Relaxed structures from a DFT study of the aqueous cleavage of the Ge-Te bond of GeH2(OH)-TeGeH3 (a cluster model of GeTe) by OH⁻; 3 further explicit waters

They can include metastable forms and fragments. Learned potentials proposed many of the starting structures.

The reactants' complex (2 Ge, 13 H, 5 O and 1 Te atoms, charge -1, singlet), relaxed in B3LYP-D4 in a continuum of water:
21
pbc="F F F"
O 0.491 -0.965 -0.742
Ge 1.523 0.242 -1.507
Te 2.122 2.162 0.17
Ge -0.349 2.92 0.377
O -2.057 -0.377 -0.845
O 0.618 -0.882 1.881
O -2.181 -0.758 1.935
O 1.189 -3.491 -0.967
H -1.064 -0.59 -0.84
H 2.879 -0.361 -1.942
H 0.784 0.896 -2.7
H -0.348 4.425 0.701
H -1.06 2.145 1.499
H -1.056 2.662 -0.967
H -2.101 0.573 -1.034
H 1.043 -0.026 2.056
H 0.597 -0.926 0.87
H -1.204 -0.789 2.054
H -2.269 -0.603 0.967
H 0.937 -2.518 -0.883
H 1.504 -3.739 -0.086

The products' complex (2 Ge, 13 H, 5 O and 1 Te atoms, charge -1, singlet), relaxed in B3LYP-D4 in a continuum of water:
21
pbc="F F F"
O 0.221 2.017 0.085
Ge -1.451 1.891 0.773
Te 2.559 0.1 1.944
Ge 2.235 -1.495 -0.03
O -1.965 0.162 0.71
O -0.735 -1.328 2.691
O -1.6 -0.883 -1.8
O 0.396 0.897 -2.402
H 0.89 1.554 0.649
H -2.303 2.742 -0.171
H -1.451 2.245 2.261
H 0.749 -1.872 -0.234
H 2.731 -0.876 -1.363
H 3.017 -2.819 0.164
H -1.171 -1.738 -1.641
H 0.186 -1.002 2.625
H -1.2 -0.837 1.974
H -1.879 -0.227 -0.199
H -0.862 -0.286 -2.086
H 1.239 0.418 -2.435
H 0.393 1.335 -1.514

An intermediate (2 Ge, 13 H, 5 O and 1 Te atoms, charge -1, singlet), relaxed in B3LYP-D4 in a continuum of water:
21
pbc="F F F"
O -0.158 2.886 0.277
Ge -0.592 1.074 1.06
Te 1.807 0.331 0.237
Ge 2.033 -1.998 1.334
O -0.058 2.393 -2.327
O -1.186 -0.741 1.614
O -1.347 -0.096 -2.757
O -1.31 -2.041 -0.703
H 0.657 3.256 0.65
H -0.66 1.633 2.498
H -1.802 1.083 0.11
H 3.538 -2.331 1.353
H 1.286 -3.082 0.532
H 1.491 -1.973 2.777
H 0.869 2.21 -2.542
H -0.049 2.618 -1.347
H -0.64 -1.111 2.324
H -1.276 -0.7 -1.985
H -0.883 0.734 -2.506
H -0.482 -2.535 -0.798
H -1.237 -1.61 0.2
